Relaxed point defects in Al2GeTe (I-42d)

Each is one defect in a periodic cell, named by the atoms that it adds and removes. Nearby atoms may have rearranged, and its site needn't be the most stable one. Unless it was free, the lattice is the bulk crystal's, which may come from another functional.

One Te vacancy (Al24Ge12Te11), relaxed in r2SCAN:
47
Lattice="2.9912 -8.9736 -5.9808 2.9912 8.9736 -5.9808 8.9736 -2.9912 5.9808" pbc="T T T"
Ge 5.929 -3.009 -9
Te 8.975 -0.029 -8.959
Ge 5.912 2.796 -8.775
Al 7.583 -1.906 -7.604
Al 4.443 -4.214 -7.449
Al 4.606 1.303 -7.07
Te 5.946 -5.976 -5.965
Ge 3.014 2.924 -5.985
Ge 8.958 -2.976 -5.904
Ge 3.021 -2.941 -5.909
Al 4.293 -0.943 -5.039
Al 13.709 -4.46 -4.519
Al 10.275 -1.478 -4.465
Al 4.224 4.471 -4.511
Al 4.204 -7.48 -4.449
Al 7.648 -4.456 -4.431
Al 7.905 1.676 -4.338
Te 5.887 -2.871 -3.131
Ge 3.011 0.018 -3.094
Ge 8.92 -5.986 -3.003
Te 11.974 -3.038 -2.957
Ge 8.96 -0.047 -2.972
Te 5.963 3.009 -2.972
Te 11.961 2.974 -2.979
Ge 8.971 5.983 -2.989
Al 4.481 -4.7 -1.578
Al 1.542 -1.232 -1.559
Al 10.472 -10.723 -1.492
Al 7.496 -7.265 -1.479
Al 10.446 -4.808 -1.493
Al 7.409 -1.293 -1.518
Al 4.433 1.237 -1.51
Al 10.489 1.21 -1.495
Al 7.466 4.765 -1.488
Ge 5.989 -5.945 -0.063
Te 9.02 -8.963 0.032
Te 2.989 -2.997 -0.021
Te 8.95 -2.99 -0.013
Ge 0.041 0.002 -0.038
Ge 5.956 0.005 -0.027
Te 8.969 2.982 -0.007
Al 7.235 -4.485 1.503
Al 4.744 -1.509 1.475
Al 10.652 -1.428 1.541
Al 7.176 1.514 1.471
Al 10.808 -7.52 1.639
Te 8.903 0.045 3.004

One Te vacancy (Al24Ge12Te11, charge -4), loosely relaxed in r2SCAN:
47
Lattice="2.9912 -8.9736 -5.9808 2.9912 8.9736 -5.9808 8.9736 -2.9912 5.9808" pbc="T T T"
Ge 5.961 -2.951 -9.03
Ge 5.845 2.722 -8.641
Al 4.443 -4.124 -7.483
Al 7.126 -1.372 -7.455
Al 5.705 0.53 -6.302
Ge 8.77 -2.831 -6.093
Ge 3.312 2.725 -6.133
Te 5.946 -5.951 -6.005
Ge 14.917 -2.958 -5.934
Te 11.946 0.01 -5.942
Al 4.253 -1.123 -4.832
Al 7.534 1.461 -4.736
Al 13.574 -4.465 -4.476
Al 7.676 -4.382 -4.52
Al 10.137 -1.56 -4.493
Al 4.118 4.42 -4.521
Al 4.179 -7.394 -4.402
Te 5.909 -2.866 -3.097
Ge 8.952 0.086 -3.105
Te 6.012 -8.974 -3.048
Ge 8.911 -5.943 -3.045
Te 11.899 -2.982 -2.988
Ge 2.933 0.004 -3.013
Te 11.999 2.977 -2.96
Te 5.965 3.057 -2.99
Ge 8.964 5.986 -2.991
Al 4.513 -4.758 -1.593
Al 7.494 -1.212 -1.599
Al 4.454 1.276 -1.553
Al 10.441 -10.69 -1.477
Al 7.45 -7.203 -1.519
Al 10.467 -4.763 -1.55
Al 1.48 -1.199 -1.452
Al 10.602 1.04 -1.51
Al 7.357 4.827 -1.494
Ge 5.986 0.018 -0.074
Te 8.955 2.98 -0.097
Ge 6.016 -5.917 0.004
Te 2.998 -2.995 0.004
Te 9.001 -2.945 -0.023
Ge 11.902 -5.982 0.083
Al 7.192 1.551 1.436
Al 7.273 -4.464 1.492
Al 4.76 -1.472 1.455
Al 10.795 -1.369 1.478
Al 10.854 -7.62 1.656
Te 8.912 0.058 2.984

One Te vacancy (Al24Ge12Te11, charge -3, atomic moments summing to 0.4 μB), loosely relaxed in r2SCAN:
47
Lattice="2.9912 -8.9736 -5.9808 2.9912 8.9736 -5.9808 8.9736 -2.9912 5.9808" pbc="T T T"
Ge 5.984 0.019 -11.936
Ge 5.938 -2.933 -8.988
Te 8.974 -0.014 -8.956
Ge 5.891 2.712 -8.63
Al 4.437 -4.189 -7.49
Al 7.073 -1.39 -7.358
Al 5.522 0.859 -6.442
Ge 8.765 -2.843 -6.054
Ge 3.297 2.795 -6.083
Te 5.939 -5.983 -5.994
Te 11.962 -0.009 -5.941
Al 4.267 -1.164 -4.931
Al 7.498 1.499 -4.786
Al 13.598 -4.461 -4.489
Al 7.674 -4.42 -4.508
Al 10.141 -1.552 -4.465
Al 4.181 4.48 -4.48
Al 4.208 -7.447 -4.396
Te 5.896 -2.877 -3.133
Ge 3 -0.011 -3.066
Ge 8.903 0.103 -3.124
Ge 8.933 -5.971 -3.046
Te 11.907 -3.013 -2.975
Te 11.995 2.983 -2.962
Te 5.965 3.06 -2.974
Al 4.531 -4.74 -1.563
Al 7.47 -1.22 -1.604
Al 4.467 1.267 -1.553
Al 10.472 -10.697 -1.476
Al 7.469 -7.209 -1.507
Al 10.471 -4.803 -1.529
Al 1.523 -1.206 -1.492
Al 10.577 1.066 -1.549
Al 7.365 4.846 -1.501
Ge 5.977 0.004 -0.063
Te 8.957 2.988 -0.08
Ge 6.044 -5.906 0.004
Te 3.009 -2.977 0.005
Te 8.996 -2.954 -0.045
Ge 11.91 -6.055 0.088
Al 7.203 1.531 1.425
Al 7.276 -4.443 1.495
Al 4.749 -1.466 1.483
Al 10.785 -1.416 1.462
Al 10.794 -7.647 1.691
Ge 5.984 -2.969 3
Te 8.934 0.027 2.951

One Te vacancy (Al64Ge32Te31, charge +1, atomic moments summing to 0.2 μB), relaxed in r2SCAN:
127
Lattice="0 -11.9648 -11.9616 -11.9648 0 -11.9616 11.9648 0 -11.9616" pbc="T T T"
Al -1.578 -10.13 -31.472
Ge -2.994 -8.974 -29.863
Al -4.257 -10.479 -28.403
Al -1.745 -7.462 -28.397
Al 1.844 -10.389 -28.315
Ge -2.989 -11.933 -26.892
Te 0.007 -8.97 -26.908
Te 5.974 -8.974 -26.918
Ge 2.987 -5.984 -26.905
Al -7.477 -10.729 -25.426
Al -1.48 -10.718 -25.392
Al 4.484 -10.703 -25.406
Al -4.495 -7.222 -25.414
Al 1.497 -7.201 -25.393
Al -1.496 -4.733 -25.422
Ge -5.975 -11.956 -23.926
Ge -0.004 -11.962 -23.892
Te -2.986 -8.964 -23.926
Te 2.988 -8.965 -23.916
Ge -0.01 -5.959 -23.903
Ge 5.977 -5.98 -23.913
Al -10.717 -10.482 -22.46
Al -1.259 -1.48 -22.462
Al -4.734 -10.467 -22.428
Al 1.242 -10.461 -22.411
Al 7.208 -10.453 -22.435
Al -7.225 -7.487 -22.428
Al -1.236 -7.476 -22.42
Al 4.746 -7.475 -22.418
Al -4.75 -4.483 -22.43
Al 1.257 -4.464 -22.422
Te 2.992 -11.962 -20.93
Te 8.973 -11.962 -20.938
Ge -11.925 -8.993 -20.933
Ge -5.981 -8.978 -20.932
Ge -0.005 -8.97 -20.92
Ge 5.979 -8.973 -20.918
Te -2.999 -5.984 -20.938
Te 2.988 -5.972 -20.931
Te 8.968 -5.99 -20.931
Ge -0.053 -2.976 -20.941
Ge 5.978 -2.988 -20.921
Al 1.588 -1.859 -19.538
Al -7.464 -10.23 -19.444
Al -1.503 -10.211 -19.43
Al 4.477 -10.208 -19.432
Al -10.475 -7.706 -19.436
Al -4.491 -7.735 -19.434
Al 1.496 -7.733 -19.436
Al 7.482 -7.737 -19.439
Al -1.499 -4.261 -19.437
Al -7.485 -4.233 -19.43
Al 4.476 -4.224 -19.439
Al -4.509 -1.74 -19.45
Ge -8.978 -8.979 -17.972
Ge -2.993 -2.983 -17.974
Te -0.004 -11.963 -17.948
Ge -2.999 -8.97 -17.935
Ge 2.987 -8.966 -17.934
Te -5.984 -5.982 -17.939
Te -0.004 -5.983 -17.941
Te 5.977 -5.98 -17.941
Te 11.961 -5.981 -17.941
Ge 2.985 -2.987 -17.898
Ge 8.968 -2.994 -17.933
Al 1.746 -10.47 -16.453
Al -4.23 -10.468 -16.442
Al -7.742 -7.481 -16.439
Al -1.762 -7.477 -16.441
Al 4.224 -7.468 -16.445
Al -10.21 -4.488 -16.444
Al -4.223 -4.483 -16.439
Al 1.73 -4.498 -16.434
Al 7.729 -4.492 -16.447
Al -1.842 -1.562 -16.369
Al -7.742 -1.496 -16.448
Al 4.249 -1.478 -16.441
Ge 2.989 -11.959 -14.956
Te -0.004 -8.972 -14.961
Te 5.977 -8.969 -14.956
Te -5.979 -2.99 -14.963
Te 5.977 -2.992 -14.956
Ge 8.966 -0.005 -14.95
Ge -2.993 -5.98 -14.941
Ge 2.981 -5.98 -14.94
Ge 8.966 -5.98 -14.94
Te -0.014 -2.989 -14.945
Ge 2.983 -0.028 -14.923
Al -1.501 -10.72 -13.471
Al -4.499 -7.217 -13.455
Al 1.485 -7.23 -13.456
Al -7.471 -4.746 -13.461
Al 4.481 -4.741 -13.455
Al -4.487 -1.258 -13.452
Al -10.471 -1.243 -13.473
Al 7.466 -1.234 -13.46
Al -1.503 -4.761 -13.431
Al 1.474 -1.246 -13.425
Te -2.999 -8.976 -11.97
Te 2.994 -8.978 -11.972
Ge 5.972 -5.983 -11.955
Te -8.971 -2.987 -11.972
Te -2.994 -2.996 -11.959
Te 2.98 -2.998 -11.96
Te 8.961 -2.986 -11.972
Ge 5.972 -0.002 -11.954
Ge 0 -6.004 -11.936
Al -1.264 -7.502 -10.455
Al -4.753 -4.487 -10.458
Al 1.231 -4.489 -10.455
Al -7.207 -1.509 -10.483
Al -1.248 -1.503 -10.453
Al 4.731 -1.498 -10.464
Te 2.992 -5.984 -8.975
Ge -0.005 -2.994 -8.959
Ge 5.969 -2.996 -8.971
Te -8.976 -0.004 -8.983
Te -2.995 0 -8.968
Al -1.505 -4.23 -7.473
Al -4.482 -1.754 -7.474
Al 1.493 -1.749 -7.475
Ge 2.984 -2.991 -5.978
Te -5.982 0.001 -5.985
Te 5.978 0 -5.987
Al -1.755 -1.492 -4.489
Te -0.002 -2.993 -3.001
Ge -0.003 0.001 -0.021
